Relaxed surfaces of Sr3PbO4 (R3m)

Miller indices refer to the conventional cell with roughly a = 7.4 Å, c = 9.1 Å. A slab's termination, or an adsorbate's site, needn't be the most stable one. Unless it was free, the lattice is the bulk crystal's, which may come from another functional.

A (10-11) slab (12 O, 3 Pb and 9 Sr atoms), relaxed in r2SCAN with the first 8 atoms held:
24
Lattice="5.1888 0 0 0.0541 5.1886 0 0 0 28.3807" pbc="T T F"
O 1.811 0.493 12.895
Sr 4.427 0.77 12.888
Pb 1.835 3.389 12.901
O 4.731 3.382 12.895
O 1.866 3.358 15.194
Sr 1.848 0.743 15.47
O 4.432 0.764 15.492
Sr 4.481 3.349 15.47
Sr 4.368 0.829 7.699
Pb 1.727 3.498 7.662
O 1.759 0.566 7.867
O 4.659 3.435 7.867
O 1.851 3.373 9.988
Sr 1.796 0.802 10.258
O 4.384 0.814 10.344
Sr 4.422 3.401 10.258
Sr 4.472 0.724 18.034
O 1.862 0.428 18.136
Pb 1.882 3.342 18.112
O 4.796 3.331 18.136
O 4.468 0.729 20.521
O 1.914 3.309 20.532
Sr 1.883 0.701 20.587
Sr 4.522 3.313 20.587

A (10-11) slab (12 O, 3 Pb and 9 Sr atoms), relaxed in r2SCAN with the first 8 atoms held:
24
Lattice="5.1888 0 0 0.0541 5.1886 0 0 0 28.6722" pbc="T T F"
O 1.866 3.358 12.888
Sr 1.848 0.743 13.165
O 4.432 0.764 13.187
Sr 4.481 3.349 13.165
O 1.866 0.438 15.777
Sr 4.481 0.715 15.771
Pb 1.889 3.334 15.784
O 4.785 3.328 15.777
O 1.79 3.435 7.854
Sr 1.8 0.793 8.007
Sr 4.431 3.397 8.007
O 4.382 0.815 8.14
Pb 1.827 3.397 10.464
O 1.806 0.5 10.557
Sr 4.421 0.776 10.575
O 4.724 3.388 10.557
Sr 1.858 0.731 18.345
Sr 4.493 3.338 18.345
O 4.443 0.754 18.35
O 1.914 3.309 18.457
O 1.83 0.454 20.743
O 4.77 3.364 20.743
Sr 4.443 0.754 20.896
Pb 1.802 3.422 20.93
